Relaxed point defects in BeSiAsP (Cc)

Each is one defect in a periodic cell, named by the atoms that it adds and removes. Nearby atoms may have rearranged, and its site needn't be the most stable one. Unless it was free, the lattice is the bulk crystal's, which may come from another functional.

Si in place of one P atom (As12Be12P11Si13, charge +1), loosely relaxed in r2SCAN:
48
Lattice="-3.6731 -7.39 5.207 3.6731 -7.39 -5.207 7.4117 -3.695 5.2038" pbc="T T T"
As 3.672 -8.206 -3.861
Si 5.656 -8.263 -2.605
Si 1.913 -4.586 -2.589
As 5.537 -10.219 -1.303
P 1.964 -10.096 -1.337
As 1.822 -6.532 -1.259
Si 0.097 -10.223 -0.091
Si 7.492 -10.189 0.004
Be 3.691 -10.095 -0.021
Si 3.797 -6.51 0.01
Si 0.088 -2.796 0
P 7.52 -12.045 1.291
As 3.712 -11.928 1.294
P 3.809 -8.365 1.301
As -0.023 -8.281 1.317
As 7.365 -8.254 1.335
P 0.124 -4.654 1.307
As 3.689 -4.553 1.312
Si 0.197 -12.026 1.386
Be 5.555 -15.755 2.586
Si 5.668 -11.951 2.571
Be 9.243 -12.038 2.596
Be 5.536 -8.378 2.606
Si 1.955 -8.284 2.581
Be 1.861 -4.683 2.607
Si -1.736 -4.555 2.568
Si 5.654 -4.572 2.59
Be 1.967 -12.129 2.651
P 5.671 -17.486 3.908
As 5.534 -13.892 3.877
As 1.842 -10.228 3.903
P -1.742 -10.106 3.934
P 5.663 -10.117 3.908
As -1.804 -6.499 3.892
As 5.545 -6.509 3.912
P 1.966 -6.432 3.897
P 2.003 -13.838 3.956
Be 7.441 -17.595 5.085
Be 3.736 -13.819 5.232
Si 3.812 -10.205 5.199
Be 0.011 -10.113 5.202
Be 7.401 -10.105 5.194
Si 0.139 -6.504 5.212
Be 3.709 -6.402 5.194
P 3.831 -12.042 6.515
P 0.146 -8.357 6.499
As 3.706 -8.24 6.498
Be 5.564 -12.102 7.798

Si in place of one P atom (As24Be24P23Si25, charge -1), relaxed in r2SCAN:
96
Lattice="-11.1066 0 -5.2028 -0.0436 7.39 -10.4119 -0.0436 -7.39 -10.4119" pbc="T T T"
Si -9.239 -0.864 -23.425
As -5.633 0.867 -22.124
P -9.208 0.963 -22.094
Be -11.169 -2.707 -20.824
Si -11.082 0.884 -20.831
Si -3.674 0.901 -20.818
Be -7.463 0.985 -20.815
As -11.163 -4.547 -19.513
P -11.062 -0.964 -19.525
P -3.666 -0.963 -19.525
As -7.462 -0.852 -19.522
As -0.091 -0.852 -19.533
P -7.377 2.732 -19.523
Si -9.201 -4.564 -18.21
Be -9.304 -0.981 -18.237
Be -1.92 -0.967 -18.22
Si -5.508 -0.88 -18.217
Be -5.633 2.708 -18.229
Si -9.22 2.819 -18.223
As -5.615 -2.837 -16.913
P -9.202 -2.698 -16.937
P -1.808 -2.715 -16.927
As -9.317 0.859 -16.923
As -1.946 0.868 -16.907
P -5.513 0.976 -16.917
As -5.62 4.554 -16.922
P -9.208 4.67 -16.917
Be -11.148 -6.447 -15.663
Si -11.035 -2.841 -15.604
Si -3.65 -2.816 -15.619
Be -7.464 -2.71 -15.624
Si -7.359 0.877 -15.616
Be -3.767 0.98 -15.613
Si -11.048 4.574 -15.599
Si -3.664 4.584 -15.612
Be -7.456 4.687 -15.622
Si -10.976 -4.732 -14.31
P -3.625 -4.663 -14.314
As -7.441 -4.547 -14.302
P -7.348 -0.973 -14.315
As -3.769 -0.859 -14.317
P -11.038 2.715 -14.318
P -3.656 2.725 -14.316
As -7.462 2.84 -14.315
As -0.076 2.843 -14.319
P -7.349 6.425 -14.316
Be -9.24 -4.691 -12.973
Be -1.888 -4.669 -13.006
Si -5.475 -4.572 -13.024
Be -5.599 -0.988 -13.017
Si -9.206 -0.885 -13.024
Si -1.807 -0.883 -13.02
Be -9.295 2.704 -13.011
Be -1.908 2.711 -13.015
Si -5.497 2.819 -13.016
Be -5.603 6.415 -13.014
P -1.791 -6.424 -11.724
As -9.29 -2.836 -11.708
As -1.889 -2.819 -11.716
P -5.48 -2.721 -11.715
As -5.595 0.86 -11.713
P -9.179 0.965 -11.71
P -1.796 0.973 -11.716
As -9.29 4.559 -11.718
As -1.901 4.554 -11.71
P -5.489 4.673 -11.716
Si -7.331 -2.806 -10.418
Be -3.73 -2.718 -10.416
Si -11.022 0.886 -10.405
Si -3.635 0.88 -10.406
Be -7.431 0.988 -10.411
Be -0.046 0.987 -10.415
Si -7.33 4.58 -10.412
Be -3.739 4.688 -10.414
As -3.755 -4.547 -9.09
P -11.023 -0.97 -9.109
P -3.623 -0.975 -9.11
As -7.423 -0.858 -9.112
As -0.047 -0.846 -9.131
P -7.318 2.729 -9.112
As -3.733 2.843 -9.107
Si -1.76 -4.568 -7.819
Be -9.261 -0.989 -7.823
Be -1.869 -0.992 -7.813
Si -5.468 -0.873 -7.806
Be -5.57 2.712 -7.81
Si -1.771 2.813 -7.805
P -1.795 -2.724 -6.498
As -9.255 0.847 -6.528
As -1.876 0.854 -6.505
P -5.459 0.978 -6.501
Be -0.034 -2.704 -5.218
Si -7.313 0.89 -5.205
Be -3.71 0.992 -5.204
As -3.732 -0.854 -3.902
Si -1.771 -0.877 -2.605

Si in place of one P atom (As24Be24P23Si25, atomic moments summing to 0.5 μB), loosely relaxed in r2SCAN:
96
Lattice="-11.1066 0 -5.2028 -0.0436 7.39 -10.4119 -0.0436 -7.39 -10.4119" pbc="T T T"
Si -9.222 -0.896 -23.411
P -9.21 0.933 -22.087
As -5.624 0.868 -22.115
Be -11.168 -2.707 -20.817
Si -11.086 0.882 -20.817
Si -3.668 0.889 -20.8
Be -7.455 0.978 -20.806
P -11.069 -0.964 -19.519
P -3.664 -0.969 -19.511
As -7.463 -0.859 -19.514
As -0.081 -0.872 -19.505
P -7.382 2.725 -19.518
Si -9.203 -4.554 -18.214
Be -9.307 -0.972 -18.237
Be -1.924 -0.974 -18.207
Si -5.508 -0.879 -18.207
Be -5.637 2.713 -18.215
Si -9.224 2.823 -18.214
As -5.611 -2.839 -16.911
P -9.192 -2.688 -16.938
P -1.809 -2.717 -16.911
As -9.319 0.864 -16.921
As -1.952 0.864 -16.897
P -5.52 0.975 -16.911
As -5.629 4.557 -16.905
P -9.207 4.672 -16.907
Be -11.091 -6.519 -15.657
Si -11.037 -2.787 -15.63
Si -3.652 -2.809 -15.606
Be -7.457 -2.698 -15.625
Si -7.364 0.883 -15.61
Be -3.776 0.986 -15.605
Si -11.049 4.567 -15.601
Si -3.674 4.588 -15.595
Be -7.461 4.679 -15.608
Si -11.002 -4.657 -14.283
P -3.622 -4.665 -14.31
As -7.429 -4.552 -14.324
As -0.059 -4.551 -14.307
P -7.35 -0.969 -14.31
As -3.774 -0.853 -14.305
P -11.038 2.72 -14.309
P -3.659 2.729 -14.305
As -7.457 2.836 -14.303
As -0.076 2.839 -14.314
P -7.334 6.414 -14.303
Be -9.165 -4.758 -12.967
Be -1.884 -4.665 -13
Si -5.469 -4.578 -13.017
Be -5.605 -0.989 -13.008
Si -9.206 -0.884 -13.021
Si -1.809 -0.869 -13.011
Be -9.292 2.698 -13.009
Be -1.91 2.718 -13.012
Si -5.497 2.816 -12.998
Be -5.592 6.408 -12.997
P -1.77 -6.398 -11.687
As -9.319 -2.853 -11.729
As -1.904 -2.814 -11.713
P -5.494 -2.73 -11.712
As -5.599 0.856 -11.706
P -9.181 0.96 -11.706
P -1.794 0.984 -11.712
As -9.287 4.54 -11.704
As -1.902 4.563 -11.703
P -5.486 4.668 -11.699
Si -7.341 -2.825 -10.416
Be -3.741 -2.711 -10.407
Si -11.023 0.883 -10.401
Si -3.636 0.882 -10.409
Be -7.434 0.984 -10.408
Be -0.046 0.999 -10.413
Si -7.329 4.572 -10.399
Be -3.737 4.683 -10.402
As -3.767 -4.547 -9.091
P -11.017 -0.967 -9.101
P -3.629 -0.969 -9.109
As -7.438 -0.862 -9.112
As -0.06 -0.828 -9.118
P -7.314 2.72 -9.102
As -3.734 2.836 -9.102
Si -1.8 -4.559 -7.781
Be -9.266 -0.996 -7.816
Be -1.885 -0.984 -7.806
Si -5.474 -0.889 -7.806
Be -5.568 2.706 -7.802
Si -1.774 2.819 -7.798
P -1.798 -2.707 -6.481
As -9.233 0.864 -6.519
As -1.877 0.862 -6.499
P -5.453 0.964 -6.503
Be -0.04 -2.71 -5.207
Si -7.29 0.87 -5.197
Be -3.709 0.985 -5.198
As -3.72 -0.847 -3.881
Si -1.751 -0.87 -2.585
